Relaxed structures from a DFT study of these cases:
- (tert-butyl)(dimethylamino)dimethylsilane adsorbed on amorphous HfO2 with 6.7 OH per nm²
- the reaction O-H* + SiMe2(tBu)(NMe2) → O-SiMe2(tBu)* + HNMe2 (SiMe2(tBu)(NMe2) = (tert-butyl)(dimethylamino)dimethylsilane) on amorphous HfO2 with 6.7 OH per nm²
- the reaction SiMe2(tBu)(NMe2) → SiMe2(tBu)* + NMe2* (with further changes of bonds; SiMe2(tBu)(NMe2) = (tert-butyl)(dimethylamino)dimethylsilane) on amorphous HfO2 with 6.7 OH per nm²

They can include metastable forms and reference structures, such as a clean host or a free molecule. Learned potentials proposed many of the starting structures, and made any amorphous part.

A slab (C8H35Hf28NO63Si), relaxed in r2SCAN+rVV10 with the first 49 atoms held:
136
Lattice="11.0452 0 0 -0.3012 10.8186 0 0 0 35" pbc="T T F"
H 3.936 6.808 6
O 4.146 7.474 6.655
H 0.503 1.544 7.021
H 2.618 3.776 7.006
O 1.034 0.885 7.479
O 1.971 3.436 7.627
H 6.892 8.544 7.691
O 1.544 9.102 7.87
O 9.528 8.735 8.066
Hf 3.057 7.979 8.209
H 4.377 10.627 8.22
O 2.018 6.307 8.3
O 4.565 9.685 8.312
O 6.901 8.256 8.61
Hf -0.088 9.996 8.558
O 10.165 4.413 8.75
Hf 2.333 1.742 8.914
O 4.261 1.958 8.916
Hf 1.026 4.792 8.981
H 6.879 6.044 8.958
O 9.872 0.572 9.287
O 6.962 5.309 9.578
O 7.57 2.533 9.751
Hf 8.725 8.243 9.782
O 1.72 0.124 9.932
Hf 5.617 9.168 10.042
O 1.548 3.061 10.13
Hf 8.717 4.309 10.109
O 3.958 7.954 10.117
Hf 5.618 2.347 10.356
O 9.403 6.454 10.39
O 10.53 9.066 10.431
O 5.564 0.263 10.567
Hf 8.797 1.012 10.78
O 7.66 9.826 10.836
O 0.983 5.385 10.872
O 5.046 4.194 10.951
O 6.887 7.56 10.973
O 9.74 2.813 11.216
Hf 6.206 5.764 11.69
O 1.466 8.172 11.661
Hf 0.732 10.249 11.7
Hf -0.152 6.857 11.828
Hf 0.517 3.438 11.92
O 7.726 4.499 11.956
O 4.279 2.08 12.061
O 6.846 1.814 12.203
Hf 3.387 7.977 12.179
O 5.192 9.052 12.168
O 9.968 0.16 12.254
O 0.986 1.481 12.342
O 4.176 6.115 12.333
O 2.797 10.177 12.549
Hf 5.157 0.3 12.636
O 10.296 5.038 12.597
Hf 7.387 8.7 12.744
Hf 4.03 3.997 12.776
O 9.41 8.093 12.791
O 2.086 3.888 13.155
O 6.746 6.888 13.47
O 6.693 10.46 13.49
Hf 7.488 3.132 13.601
O 5.782 4.259 13.606
O 0.455 9.906 13.729
O 0.392 6.868 13.922
Hf 10.791 1.062 13.986
O 8.861 1.722 14.231
O -0.073 3.155 14.23
O 3.015 8.111 14.245
O 4.435 0.149 14.529
Hf 10.225 5.153 14.583
O 8.286 4.694 14.815
Hf 10.162 8.599 14.751
O 7.949 8.77 14.835
Hf 2.255 10.089 14.759
H 5.802 4.887 14.907
O 3.197 5.206 15.017
Hf 7.918 0.138 15.142
O 1.567 1.228 15.076
O 6.569 1.875 15.085
Hf 1.861 3.329 15.15
O 3.9 2.858 15.232
Hf 7.422 6.713 15.382
Hf 1.927 6.804 15.378
O 9.634 10.523 15.391
O 9.464 6.844 15.624
O 0.74 5.039 15.836
O 5.879 5.334 15.83
O 0.993 8.624 15.865
Hf 4.924 1.356 16.076
O 3.112 10.711 16.712
O 6.225 10.687 16.684
Hf 4.197 4.679 16.793
H 8.108 2.228 16.912
O 6.609 7.696 16.932
H 6.115 9.747 16.932
H 9.827 2.552 17.094
O 2.391 3.55 17.227
O 2.946 6.455 17.173
H 2.494 10.791 17.443
H 6.04 7.184 17.527
C 8.946 2.164 17.615
O 5.12 2.849 17.559
H 7.518 4.94 17.63
H 1.723 4.098 17.655
H 9.146 1.122 17.873
H 9.198 5.371 17.977
H 3.158 6.913 17.99
H 5.795 2.891 18.283
C 8.274 4.988 18.42
O 4.89 5.554 18.486
H 0.441 2.699 18.922
H 7.134 0.71 18.996
H 5.57 5.118 19.003
Si 8.524 3.257 19.07
H 0.184 4.446 19.104
H 7.945 5.722 19.157
C 0.202 3.489 19.638
N 6.967 2.7 19.687
H 5.616 1.094 19.805
C 6.699 1.268 19.824
H 10.092 1.042 20.324
C 9.919 3.227 20.36
H 1.025 3.535 20.361
H 5.246 3.365 20.707
H 6.608 4.497 20.74
H 7.082 0.861 20.768
C 6.337 3.44 20.777
C 9.983 1.857 21.044
H 9.686 5.313 20.982
C 9.718 4.314 21.423
H 9.087 1.664 21.639
H 10.843 1.812 21.723
H 6.636 3.056 21.762
H 8.799 4.167 21.994
H 10.551 4.297 22.136

A slab (C8H35Hf28NO63Si), relaxed in r2SCAN+rVV10 with the first 49 atoms held:
136
Lattice="11.0452 0 0 -0.3012 10.8186 0 0 0 35" pbc="T T F"
H 3.936 6.808 6
O 4.146 7.474 6.655
H 0.503 1.544 7.021
H 2.618 3.776 7.006
O 1.034 0.885 7.479
O 1.971 3.436 7.627
H 6.892 8.544 7.691
O 1.544 9.102 7.87
O 9.528 8.735 8.066
Hf 3.057 7.979 8.209
H 4.377 10.627 8.22
O 2.018 6.307 8.3
O 4.565 9.685 8.312
O 6.901 8.256 8.61
Hf -0.088 9.996 8.558
O 10.165 4.413 8.75
Hf 2.333 1.742 8.914
O 4.261 1.958 8.916
Hf 1.026 4.792 8.981
H 6.879 6.044 8.958
O 9.872 0.572 9.287
O 6.962 5.309 9.578
O 7.57 2.533 9.751
Hf 8.725 8.243 9.782
O 1.72 0.124 9.932
Hf 5.617 9.168 10.042
O 1.548 3.061 10.13
Hf 8.717 4.309 10.109
O 3.958 7.954 10.117
Hf 5.618 2.347 10.356
O 9.403 6.454 10.39
O 10.53 9.066 10.431
O 5.564 0.263 10.567
Hf 8.797 1.012 10.78
O 7.66 9.826 10.836
O 0.983 5.385 10.872
O 5.046 4.194 10.951
O 6.887 7.56 10.973
O 9.74 2.813 11.216
Hf 6.206 5.764 11.69
O 1.466 8.172 11.661
Hf 0.732 10.249 11.7
Hf -0.152 6.857 11.828
Hf 0.517 3.438 11.92
O 7.726 4.499 11.956
O 4.279 2.08 12.061
O 6.846 1.814 12.203
Hf 3.387 7.977 12.179
O 5.192 9.052 12.168
O 9.958 0.162 12.251
O 0.986 1.474 12.333
O 4.178 6.114 12.333
O 2.794 10.164 12.543
Hf 5.184 0.303 12.638
O 10.286 5.043 12.581
Hf 4.03 3.997 12.771
O 9.391 8.092 12.791
Hf 7.372 8.72 12.769
O 2.089 3.892 13.151
O 6.726 6.893 13.475
Hf 7.476 3.116 13.616
O 5.776 4.24 13.614
O 6.689 10.471 13.563
O 0.444 9.894 13.718
O 0.375 6.869 13.915
Hf 10.773 1.057 13.967
O -0.08 3.156 14.174
O 3.008 8.106 14.246
O 8.85 1.715 14.266
O 4.393 0.187 14.503
Hf 10.21 5.152 14.562
Hf 10.141 8.578 14.74
Hf 2.24 10.073 14.734
O 8.271 4.685 14.801
O 7.941 8.757 14.869
H 5.806 4.805 14.96
O 3.194 5.218 15.02
O 1.548 1.226 15.063
Hf 1.846 3.315 15.135
O 6.565 1.891 15.156
Hf 7.938 0.154 15.254
O 3.884 2.868 15.258
Hf 7.392 6.676 15.373
Hf 1.909 6.801 15.374
O 9.653 10.502 15.368
O 9.436 6.822 15.622
O 0.727 5.04 15.8
O 5.886 5.241 15.881
O 0.971 8.609 15.856
Hf 4.89 1.313 16.072
H 9.369 3.074 16.419
O 6.099 10.61 16.648
H 10.77 2.024 16.744
O 3.081 10.657 16.684
Hf 4.141 4.666 16.797
O 6.52 7.634 16.901
H 5.975 9.662 16.851
C 9.879 2.479 17.18
O 2.287 3.586 17.23
O 2.91 6.441 17.186
H 0.211 10.719 17.175
H 7.302 2.685 17.403
H 2.442 10.72 17.401
H 1.606 4.19 17.55
H 5.945 7.119 17.487
O 4.863 2.763 17.635
N 8.964 1.432 17.655
H 8.582 9.013 17.726
H 10.2 3.155 17.986
H 3.113 6.906 18.001
C 7.771 2.095 18.192
C 0.467 0.061 18.252
H 1.076 0.935 18.505
H 7.058 1.348 18.543
O 4.879 5.509 18.493
H 5.03 2.744 18.578
C 8.501 9.49 18.705
H 0.589 9.997 18.738
Si 9.738 0.276 18.79
H 5.668 5.181 18.928
H 7.434 9.614 18.899
H 8.009 2.777 19.02
H 8.889 8.778 19.438
H 0.246 2.413 20.265
H 9.645 3.05 20.315
C 9.766 0.877 20.61
C 10.315 2.303 20.745
H 7.664 1.47 20.855
H 0.702 0.018 21.007
H 7.682 10.596 21.242
C 8.395 0.788 21.292
H 10.117 9.707 21.291
C 10.419 10.754 21.367
H 10.443 2.555 21.805
H 10.722 0.197 22.432
H 8.491 1.05 22.353

A slab (C8H35Hf28NO63Si), relaxed in r2SCAN+rVV10 with the first 49 atoms held:
136
Lattice="11.0452 0 0 -0.3012 10.8186 0 0 0 35" pbc="T T F"
H 3.936 6.808 6
O 4.146 7.474 6.655
H 0.503 1.544 7.021
H 2.618 3.776 7.006
O 1.034 0.885 7.479
O 1.971 3.436 7.627
H 6.892 8.544 7.691
O 1.544 9.102 7.87
O 9.528 8.735 8.066
Hf 3.057 7.979 8.209
H 4.377 10.627 8.22
O 2.018 6.307 8.3
O 4.565 9.685 8.312
O 6.901 8.256 8.61
Hf -0.088 9.996 8.558
O 10.165 4.413 8.75
Hf 2.333 1.742 8.914
O 4.261 1.958 8.916
Hf 1.026 4.792 8.981
H 6.879 6.044 8.958
O 9.872 0.572 9.287
O 6.962 5.309 9.578
O 7.57 2.533 9.751
Hf 8.725 8.243 9.782
O 1.72 0.124 9.932
Hf 5.617 9.168 10.042
O 1.548 3.061 10.13
Hf 8.717 4.309 10.109
O 3.958 7.954 10.117
Hf 5.618 2.347 10.356
O 9.403 6.454 10.39
O 10.53 9.066 10.431
O 5.564 0.263 10.567
Hf 8.797 1.012 10.78
O 7.66 9.826 10.836
O 0.983 5.385 10.872
O 5.046 4.194 10.951
O 6.887 7.56 10.973
O 9.74 2.813 11.216
Hf 6.206 5.764 11.69
O 1.466 8.172 11.661
Hf 0.732 10.249 11.7
Hf -0.152 6.857 11.828
Hf 0.517 3.438 11.92
O 7.726 4.499 11.956
O 4.279 2.08 12.061
O 6.846 1.814 12.203
Hf 3.387 7.977 12.179
O 5.192 9.052 12.168
O 9.963 0.165 12.244
O 0.991 1.477 12.33
O 4.178 6.114 12.335
O 2.795 10.164 12.541
Hf 5.181 0.3 12.64
O 10.286 5.045 12.582
Hf 4.033 3.993 12.775
O 9.389 8.094 12.795
Hf 7.367 8.72 12.773
O 2.089 3.903 13.149
O 6.728 6.89 13.476
Hf 7.478 3.118 13.612
O 5.782 4.25 13.611
O 6.685 10.472 13.566
O 0.445 9.89 13.716
O 0.378 6.871 13.919
Hf 10.771 1.056 13.958
O -0.078 3.156 14.17
O 3.005 8.109 14.248
O 8.849 1.721 14.269
O 4.386 0.181 14.507
Hf 10.213 5.151 14.564
Hf 10.133 8.577 14.74
Hf 2.231 10.076 14.739
O 8.278 4.676 14.812
O 7.931 8.748 14.875
H 5.807 4.811 14.951
O 3.192 5.23 15.022
O 1.554 1.228 15.054
Hf 1.849 3.313 15.125
O 6.56 1.898 15.153
O 3.89 2.88 15.215
Hf 7.936 0.16 15.264
O 9.643 10.498 15.324
Hf 7.399 6.67 15.375
Hf 1.907 6.808 15.376
O 9.438 6.815 15.616
O 0.728 5.033 15.803
O 5.888 5.242 15.877
O 0.975 8.62 15.866
Hf 4.886 1.328 16.056
H 10.022 2.523 16.317
O 6.075 10.609 16.637
O 3.069 10.679 16.695
Hf 4.144 4.675 16.787
H 5.933 9.664 16.833
O 6.564 7.618 16.938
H 10.935 1.149 16.97
H 7.835 3.037 17.111
C 10.185 1.903 17.203
O 2.302 3.575 17.224
O 2.914 6.443 17.188
H 2.46 10.725 17.437
H 1.62 4.184 17.536
H 5.994 7.1 17.527
H 8.531 8.846 17.493
N 8.908 1.28 17.586
O 4.866 2.755 17.64
H 10.259 9.306 17.571
C 7.987 2.369 17.963
H 10.572 2.558 17.992
H 3.111 6.896 18.011
C 9.324 9.242 18.132
H 7.022 1.964 18.247
O 4.867 5.496 18.5
H 4.688 2.678 18.58
H 8.379 2.963 18.801
Si 9.128 0.049 18.886
H 1.096 1.157 18.9
H 5.627 5.098 18.932
H 9.467 8.503 18.925
H 6.378 10.594 19.045
H 0.722 10.226 19.187
C 0.855 0.39 19.639
C 7.189 10.685 19.769
H 10.451 2.715 20.037
C 10.467 0.522 20.18
H 7.27 0.704 20.435
H 7.197 9.774 20.371
H 1.569 0.497 20.465
C 10.272 1.925 20.769
H 10.141 9.298 21.001
H 9.265 2.062 21.172
C 10.014 10.331 21.334
H 10.976 2.083 21.594
H 9.042 10.412 21.824
H -0.263 10.526 22.091

A slab (C8H35Hf28NO63Si), relaxed in r2SCAN+rVV10 with the first 49 atoms held:
136
Lattice="11.0452 0 0 -0.3012 10.8186 0 0 0 35" pbc="T T F"
H 3.936 6.808 6
O 4.146 7.474 6.655
H 0.503 1.544 7.021
H 2.618 3.776 7.006
O 1.034 0.885 7.479
O 1.971 3.436 7.627
H 6.892 8.544 7.691
O 1.544 9.102 7.87
O 9.528 8.735 8.066
Hf 3.057 7.979 8.209
H 4.377 10.627 8.22
O 2.018 6.307 8.3
O 4.565 9.685 8.312
O 6.901 8.256 8.61
Hf -0.088 9.996 8.558
O 10.165 4.413 8.75
Hf 2.333 1.742 8.914
O 4.261 1.958 8.916
Hf 1.026 4.792 8.981
H 6.879 6.044 8.958
O 9.872 0.572 9.287
O 6.962 5.309 9.578
O 7.57 2.533 9.751
Hf 8.725 8.243 9.782
O 1.72 0.124 9.932
Hf 5.617 9.168 10.042
O 1.548 3.061 10.13
Hf 8.717 4.309 10.109
O 3.958 7.954 10.117
Hf 5.618 2.347 10.356
O 9.403 6.454 10.39
O 10.53 9.066 10.431
O 5.564 0.263 10.567
Hf 8.797 1.012 10.78
O 7.66 9.826 10.836
O 0.983 5.385 10.872
O 5.046 4.194 10.951
O 6.887 7.56 10.973
O 9.74 2.813 11.216
Hf 6.206 5.764 11.69
O 1.466 8.172 11.661
Hf 0.732 10.249 11.7
Hf -0.152 6.857 11.828
Hf 0.517 3.438 11.92
O 7.726 4.499 11.956
O 4.279 2.08 12.061
O 6.846 1.814 12.203
Hf 3.387 7.977 12.179
O 5.192 9.052 12.168
O 9.969 0.16 12.254
O 0.988 1.482 12.342
O 4.177 6.115 12.334
O 2.797 10.177 12.549
Hf 5.157 0.3 12.636
O 10.295 5.039 12.597
Hf 7.386 8.7 12.744
Hf 4.032 3.995 12.781
O 9.411 8.094 12.792
O 2.086 3.894 13.154
O 6.746 6.889 13.471
O 6.694 10.46 13.49
Hf 7.489 3.133 13.599
O 5.786 4.263 13.604
O 0.455 9.907 13.729
O 0.392 6.869 13.922
Hf 10.79 1.063 13.985
O 8.861 1.722 14.23
O -0.073 3.155 14.225
O 3.013 8.112 14.245
O 4.436 0.144 14.529
Hf 10.225 5.154 14.583
O 8.287 4.695 14.814
Hf 10.162 8.6 14.751
O 7.949 8.771 14.836
Hf 2.254 10.087 14.759
H 5.806 4.886 14.909
O 3.2 5.212 15.019
Hf 7.918 0.14 15.143
O 1.565 1.23 15.077
O 6.567 1.876 15.081
Hf 1.861 3.327 15.145
O 3.901 2.859 15.21
Hf 7.423 6.714 15.382
Hf 1.926 6.803 15.378
O 9.634 10.523 15.391
O 9.465 6.845 15.624
O 0.741 5.037 15.834
O 5.881 5.333 15.831
O 0.993 8.625 15.865
Hf 4.92 1.36 16.07
O 3.109 10.716 16.71
O 6.219 10.691 16.682
Hf 4.198 4.685 16.794
H 8.11 2.229 16.897
O 6.609 7.694 16.933
H 6.105 9.751 16.93
H 9.834 2.509 17.104
O 2.399 3.544 17.22
O 2.939 6.454 17.178
H 2.489 10.803 17.439
H 6.04 7.182 17.528
C 8.937 2.144 17.611
O 5.118 2.854 17.553
H 7.53 4.922 17.598
H 1.728 4.086 17.652
H 9.106 1.097 17.875
H 9.204 5.362 17.968
H 3.144 6.912 17.997
H 5.789 2.895 18.28
C 8.275 4.976 18.398
O 4.891 5.558 18.486
H 0.432 2.667 18.901
H 7.105 0.716 18.986
H 5.576 5.121 18.994
Si 8.52 3.25 19.06
H 0.18 4.417 19.051
H 7.933 5.711 19.13
C 0.201 3.471 19.604
N 6.962 2.703 19.685
H 5.606 1.104 19.826
C 6.689 1.272 19.824
H 10.079 1.039 20.332
C 9.924 3.227 20.342
H 1.032 3.53 20.317
H 5.263 3.359 20.747
H 6.617 4.503 20.742
H 7.09 0.861 20.76
C 6.355 3.444 20.788
H 9.715 5.322 20.938
C 9.985 1.865 21.043
C 9.739 4.329 21.392
H 9.094 1.686 21.65
H 10.851 1.822 21.713
H 6.681 3.065 21.767
H 8.821 4.198 21.969
H 10.575 4.313 22.101

A slab (C8H35Hf28NO63Si), relaxed in r2SCAN+rVV10 with the first 49 atoms held:
136
Lattice="11.0452 0 0 -0.3012 10.8186 0 0 0 35" pbc="T T F"
H 3.936 6.808 6
O 4.146 7.474 6.655
H 0.503 1.544 7.021
H 2.618 3.776 7.006
O 1.034 0.885 7.479
O 1.971 3.436 7.627
H 6.892 8.544 7.691
O 1.544 9.102 7.87
O 9.528 8.735 8.066
Hf 3.057 7.979 8.209
H 4.377 10.627 8.22
O 2.018 6.307 8.3
O 4.565 9.685 8.312
O 6.901 8.256 8.61
Hf -0.088 9.996 8.558
O 10.165 4.413 8.75
Hf 2.333 1.742 8.914
O 4.261 1.958 8.916
Hf 1.026 4.792 8.981
H 6.879 6.044 8.958
O 9.872 0.572 9.287
O 6.962 5.309 9.578
O 7.57 2.533 9.751
Hf 8.725 8.243 9.782
O 1.72 0.124 9.932
Hf 5.617 9.168 10.042
O 1.548 3.061 10.13
Hf 8.717 4.309 10.109
O 3.958 7.954 10.117
Hf 5.618 2.347 10.356
O 9.403 6.454 10.39
O 10.53 9.066 10.431
O 5.564 0.263 10.567
Hf 8.797 1.012 10.78
O 7.66 9.826 10.836
O 0.983 5.385 10.872
O 5.046 4.194 10.951
O 6.887 7.56 10.973
O 9.74 2.813 11.216
Hf 6.206 5.764 11.69
O 1.466 8.172 11.661
Hf 0.732 10.249 11.7
Hf -0.152 6.857 11.828
Hf 0.517 3.438 11.92
O 7.726 4.499 11.956
O 4.279 2.08 12.061
O 6.846 1.814 12.203
Hf 3.387 7.977 12.179
O 5.192 9.052 12.168
O 9.959 0.162 12.25
O 0.987 1.475 12.333
O 4.178 6.113 12.333
O 2.795 10.164 12.544
Hf 5.185 0.303 12.638
O 10.286 5.044 12.581
Hf 4.03 3.997 12.769
O 9.39 8.092 12.792
Hf 7.371 8.72 12.77
O 2.09 3.892 13.152
O 6.726 6.893 13.476
Hf 7.475 3.116 13.616
O 5.775 4.238 13.614
O 6.689 10.471 13.563
O 0.444 9.894 13.718
O 0.376 6.869 13.915
Hf 10.774 1.057 13.966
O -0.079 3.156 14.175
O 3.008 8.106 14.245
O 8.85 1.715 14.266
O 4.394 0.188 14.503
Hf 10.211 5.152 14.562
Hf 10.14 8.578 14.739
Hf 2.241 10.073 14.733
O 8.272 4.684 14.802
O 7.941 8.757 14.869
H 5.804 4.806 14.96
O 3.192 5.217 15.022
O 1.549 1.225 15.064
Hf 1.847 3.316 15.135
O 6.566 1.891 15.159
Hf 7.939 0.154 15.255
O 3.884 2.868 15.262
Hf 7.393 6.675 15.373
Hf 1.909 6.802 15.375
O 9.653 10.502 15.369
O 9.437 6.822 15.622
O 0.727 5.04 15.801
O 5.885 5.242 15.881
O 0.971 8.609 15.856
Hf 4.892 1.312 16.073
H 9.371 3.075 16.411
O 6.102 10.609 16.65
H 10.768 2.017 16.729
O 3.083 10.655 16.685
Hf 4.141 4.664 16.798
O 6.531 7.63 16.909
H 5.979 9.661 16.855
C 9.883 2.478 17.17
O 2.286 3.588 17.231
O 2.911 6.441 17.187
H 0.204 10.709 17.176
H 7.305 2.693 17.396
H 2.445 10.715 17.403
H 1.606 4.196 17.545
H 5.956 7.114 17.495
O 4.861 2.762 17.638
N 8.965 1.436 17.65
H 8.562 9.018 17.756
H 10.212 3.153 17.973
H 3.117 6.906 18.001
C 7.774 2.104 18.186
C 0.463 0.059 18.251
H 1.078 0.931 18.497
H 7.06 1.36 18.54
O 4.88 5.505 18.495
H 5.02 2.744 18.582
C 8.487 9.509 18.729
H 0.582 9.997 18.743
Si 9.738 0.288 18.792
H 5.667 5.17 18.93
H 7.422 9.646 18.924
H 8.014 2.787 19.012
H 8.871 8.803 19.47
H 0.257 2.438 20.232
H 9.658 3.078 20.295
C 9.777 0.908 20.607
C 10.331 2.334 20.723
H 7.679 1.509 20.858
H 0.713 0.047 20.999
C 8.411 0.832 21.299
H 10.126 9.744 21.306
H 7.696 10.64 21.266
C 10.433 10.791 21.368
H 10.472 2.594 21.78
H 10.745 0.246 22.429
H 8.515 1.108 22.356

A slab (C8H35Hf28NO63Si), relaxed in r2SCAN+rVV10 with the first 49 atoms held:
136
Lattice="11.0452 0 0 -0.3012 10.8186 0 0 0 35" pbc="T T F"
H 3.936 6.808 6
O 4.146 7.474 6.655
H 0.503 1.544 7.021
H 2.618 3.776 7.006
O 1.034 0.885 7.479
O 1.971 3.436 7.627
H 6.892 8.544 7.691
O 1.544 9.102 7.87
O 9.528 8.735 8.066
Hf 3.057 7.979 8.209
H 4.377 10.627 8.22
O 2.018 6.307 8.3
O 4.565 9.685 8.312
O 6.901 8.256 8.61
Hf -0.088 9.996 8.558
O 10.165 4.413 8.75
Hf 2.333 1.742 8.914
O 4.261 1.958 8.916
Hf 1.026 4.792 8.981
H 6.879 6.044 8.958
O 9.872 0.572 9.287
O 6.962 5.309 9.578
O 7.57 2.533 9.751
Hf 8.725 8.243 9.782
O 1.72 0.124 9.932
Hf 5.617 9.168 10.042
O 1.548 3.061 10.13
Hf 8.717 4.309 10.109
O 3.958 7.954 10.117
Hf 5.618 2.347 10.356
O 9.403 6.454 10.39
O 10.53 9.066 10.431
O 5.564 0.263 10.567
Hf 8.797 1.012 10.78
O 7.66 9.826 10.836
O 0.983 5.385 10.872
O 5.046 4.194 10.951
O 6.887 7.56 10.973
O 9.74 2.813 11.216
Hf 6.206 5.764 11.69
O 1.466 8.172 11.661
Hf 0.732 10.249 11.7
Hf -0.152 6.857 11.828
Hf 0.517 3.438 11.92
O 7.726 4.499 11.956
O 4.279 2.08 12.061
O 6.846 1.814 12.203
Hf 3.387 7.977 12.179
O 5.192 9.052 12.168
O 9.96 0.166 12.256
O 0.982 1.48 12.337
O 4.172 6.112 12.328
O 2.798 10.175 12.546
Hf 5.162 0.301 12.635
O 10.299 5.038 12.595
Hf 4.025 4.002 12.765
O 9.4 8.089 12.789
Hf 7.376 8.701 12.754
O 2.086 3.881 13.16
O 6.726 6.889 13.469
O 6.69 10.463 13.516
Hf 7.481 3.126 13.61
O 5.771 4.24 13.608
O 0.452 9.899 13.722
O 0.387 6.87 13.92
Hf 10.785 1.062 13.982
O -0.076 3.155 14.23
O 3.011 8.109 14.244
O 8.858 1.726 14.27
O 4.423 0.16 14.524
Hf 10.22 5.151 14.581
Hf 10.152 8.583 14.741
O 8.272 4.712 14.775
O 7.937 8.755 14.847
Hf 2.246 10.085 14.752
H 5.794 4.862 14.922
O 3.196 5.208 15.023
O 1.568 1.226 15.062
O 6.569 1.876 15.116
Hf 7.919 0.136 15.177
Hf 1.859 3.331 15.157
O 3.896 2.864 15.281
Hf 7.418 6.691 15.38
Hf 1.923 6.804 15.382
O 9.63 10.504 15.356
O 9.459 6.832 15.626
O 0.742 5.048 15.824
O 5.878 5.303 15.843
O 0.983 8.624 15.864
Hf 4.916 1.332 16.078
O 3.103 10.683 16.706
O 6.202 10.682 16.705
Hf 4.184 4.679 16.804
H 7.952 3.182 17.029
O 6.65 7.625 16.978
H 6.102 9.75 16.977
O 2.348 3.579 17.243
H 9.662 3.56 17.226
O 2.952 6.458 17.179
H 0.176 0.018 17.252
H 2.5 10.734 17.453
H 0.203 1.749 17.578
O 5.029 2.812 17.598
H 1.679 4.146 17.644
H 6.061 7.115 17.556
C 8.716 3.442 17.766
C 10.995 0.776 18.004
H 3.155 6.921 17.995
H 9.136 9.47 18.001
H 8.463 4.425 18.177
N 9.584 0.714 18.365
H 5.491 2.797 18.439
O 4.92 5.539 18.488
C 8.922 10.19 18.8
H 0.61 0.611 18.872
H 6.637 1.087 19.028
H 5.652 5.181 18.993
H 7.859 10.123 19.023
Si 8.886 2.138 19.094
H 10.916 4.399 19.327
H 0.818 2.914 19.514
H 9.487 9.866 19.689
C 7.206 1.651 19.771
C 0.125 3.589 20.019
H 6.64 2.54 20.069
C 9.915 2.867 20.528
H 8.712 4.698 20.646
H 7.287 1.025 20.663
H 0.664 4.04 20.861
H 10.978 1.014 21.003
C 9.057 3.885 21.292
C 10.331 1.747 21.489
H 8.182 3.421 21.752
H 9.466 1.213 21.891
H 9.646 4.341 22.096
H 10.883 2.161 22.341

A slab (C6H28Hf28O63Si), relaxed in r2SCAN+rVV10 with the first 49 atoms held:
126
Lattice="11.0452 0 0 -0.3012 10.8186 0 0 0 35" pbc="T T F"
H 3.936 6.808 6
O 4.146 7.474 6.655
H 0.503 1.544 7.021
H 2.618 3.776 7.006
O 1.034 0.885 7.479
O 1.971 3.436 7.627
H 6.892 8.544 7.691
O 1.544 9.102 7.87
O 9.528 8.735 8.066
Hf 3.057 7.979 8.209
H 4.377 10.627 8.22
O 2.018 6.307 8.3
O 4.565 9.685 8.312
O 6.901 8.256 8.61
Hf -0.088 9.996 8.558
O 10.165 4.413 8.75
Hf 2.333 1.742 8.914
O 4.261 1.958 8.916
Hf 1.026 4.792 8.981
H 6.879 6.044 8.958
O 9.872 0.572 9.287
O 6.962 5.309 9.578
O 7.57 2.533 9.751
Hf 8.725 8.243 9.782
O 1.72 0.124 9.932
Hf 5.617 9.168 10.042
O 1.548 3.061 10.13
Hf 8.717 4.309 10.109
O 3.958 7.954 10.117
Hf 5.618 2.347 10.356
O 9.403 6.454 10.39
O 10.53 9.066 10.431
O 5.564 0.263 10.567
Hf 8.797 1.012 10.78
O 7.66 9.826 10.836
O 0.983 5.385 10.872
O 5.046 4.194 10.951
O 6.887 7.56 10.973
O 9.74 2.813 11.216
Hf 6.206 5.764 11.69
O 1.466 8.172 11.661
Hf 0.732 10.249 11.7
Hf -0.152 6.857 11.828
Hf 0.517 3.438 11.92
O 7.726 4.499 11.956
O 4.279 2.08 12.061
O 6.846 1.814 12.203
Hf 3.387 7.977 12.179
O 5.192 9.052 12.168
O 9.961 0.163 12.26
O 0.982 1.479 12.339
O 4.173 6.113 12.329
O 2.798 10.175 12.55
Hf 5.155 0.301 12.638
O 10.299 5.038 12.598
Hf 7.387 8.7 12.741
Hf 4.025 4.003 12.763
O 9.41 8.092 12.787
O 2.089 3.873 13.167
O 6.738 6.885 13.464
O 6.693 10.462 13.482
Hf 7.485 3.125 13.607
O 5.773 4.242 13.601
O 0.454 9.907 13.729
O 0.39 6.869 13.921
Hf 10.79 1.065 13.992
O -0.069 3.154 14.23
O 3.02 8.111 14.246
O 8.861 1.727 14.25
O 4.418 0.182 14.528
Hf 10.225 5.149 14.586
O 8.284 4.69 14.807
Hf 10.16 8.596 14.751
O 7.949 8.767 14.825
Hf 2.252 10.091 14.758
H 5.808 4.856 14.906
O 3.211 5.203 15.023
Hf 7.915 0.129 15.137
O 1.57 1.23 15.074
O 6.562 1.871 15.095
Hf 1.864 3.327 15.166
O 3.906 2.863 15.306
Hf 7.416 6.701 15.369
Hf 1.925 6.804 15.377
O 9.633 10.521 15.394
O 9.456 6.839 15.619
O 0.749 5.038 15.825
O 5.891 5.298 15.827
O 0.993 8.62 15.861
Hf 4.931 1.341 16.099
O 6.19 10.614 16.615
O 3.111 10.693 16.711
Hf 4.199 4.682 16.794
H 6.092 9.666 16.846
O 6.574 7.683 16.897
H 8.119 2.344 16.965
O 2.905 6.429 17.184
O 2.382 3.575 17.26
H 5.97 7.18 17.469
H 2.504 10.74 17.455
O 5.165 2.812 17.666
H 1.718 4.153 17.654
H 7.531 4.662 17.719
C 8.482 2.088 17.967
H 9.56 2.298 17.986
H 3.172 6.917 17.967
H 8.353 1.016 18.142
O 4.943 5.684 18.388
H 9.072 4.613 18.579
C 7.998 4.41 18.675
H 5.742 5.399 18.833
H 6.172 0.025 18.933
C 7.768 2.936 19.031
Si 5.906 2.527 19.139
H 7.623 5.089 19.448
H 4.589 0.481 19.571
C 5.656 0.727 19.585
C 8.399 2.644 20.4
H 9.465 2.897 20.382
H 4.007 3.508 20.362
C 5.087 3.483 20.525
H 6.003 0.555 20.607
H 8.317 1.588 20.667
H 5.412 4.514 20.657
H 7.936 3.232 21.196
H 5.267 2.956 21.466
